Relaxed structures: Fm-3m Ar(100) on P21/c TaON(100)

2 cells of Ar(100) on 1 of TaON(100), with [010] along [010]; the film is strained by −0.1% and −2.8% in the plane and +2.6% along its normal. The learned potential PET-MAD placed the film on the substrate, for up to three pairs of terminations. DFT then relaxed up to 6 Å on each side of the interface, with the rest of the substrate held and the rest of the film rigid, and the same atoms of each slab alone.

The interface (Ar14N16O16Ta16), relaxed in r2SCAN+rVV10:
62
Lattice="5.0313 0 0 0 5.1739 0 0 0 51.84" pbc="T T F"
O 1.169 0.209 6.711
O 1.349 2.797 6.71
Ta 2.157 1.401 7.852
Ta 0.357 3.987 7.856
N 3.767 0.172 8.443
N 3.779 2.757 8.446
N 1.295 0.059 9.197
N 1.22 2.645 9.198
Ta 4.754 1.399 9.812
Ta 2.793 3.986 9.81
O 3.395 2.288 10.938
O 4.152 4.875 10.937
O 0.858 1.373 11.591
O 1.659 3.96 11.589
Ta 2.291 2.242 12.695
Ta 0.225 4.829 12.695
N 3.742 0.995 13.426
N 3.805 3.582 13.426
N 1.29 0.886 13.985
N 1.226 3.473 13.985
Ta 4.807 2.226 14.716
Ta 2.74 4.813 14.716
O 4.168 0.496 15.841
O 3.379 3.083 15.841
O 0.864 2.208 16.458
O 1.652 4.795 16.458
Ta 0.225 0.478 17.582
Ta 2.291 3.065 17.582
N 3.742 1.818 18.314
N 3.805 4.405 18.314
N 1.29 1.709 18.873
N 1.226 4.296 18.873
Ta 2.74 0.463 19.604
Ta 4.807 3.049 19.604
O 4.177 1.321 20.717
O 3.37 3.907 20.717
O 1.64 0.433 21.361
O 0.875 3.02 21.362
Ta 0.267 1.304 22.483
Ta 2.25 3.89 22.482
N 3.802 0.063 23.099
N 3.743 2.647 23.098
N 1.282 2.546 23.85
N 1.236 5.133 23.849
Ta 4.676 3.925 24.441
Ta 2.875 1.339 24.453
O 3.913 2.467 25.58
O 3.654 5.051 25.582
Ar 1.302 1.232 27.457
Ar 3.855 3.806 28.686
Ar 3.872 1.227 31.316
Ar 1.355 3.814 31.349
Ar 1.366 1.243 34.023
Ar 3.882 3.83 34.023
Ar 3.882 1.243 36.679
Ar 1.366 3.83 36.679
Ar 1.366 1.243 39.334
Ar 3.882 3.83 39.334
Ar 3.876 1.237 42.168
Ar 1.36 3.824 42.168
Ar 1.347 1.217 44.943
Ar 3.863 3.804 44.943

The strained slab of Fm-3m Ar(100) alone (Ar14), relaxed in r2SCAN+rVV10:
14
Lattice="5.0313 0 0 0 5.1739 0 0 0 30.24" pbc="T T F"
Ar 1.359 1.272 6.88
Ar 3.875 3.859 6.894
Ar 3.881 1.277 9.672
Ar 1.374 3.875 9.669
Ar 1.391 1.289 12.44
Ar 3.907 3.876 12.44
Ar 3.907 1.289 15.096
Ar 1.391 3.876 15.096
Ar 1.391 1.289 17.751
Ar 3.907 3.876 17.751
Ar 3.901 1.282 20.585
Ar 1.385 3.869 20.585
Ar 1.372 1.262 23.36
Ar 3.888 3.849 23.36
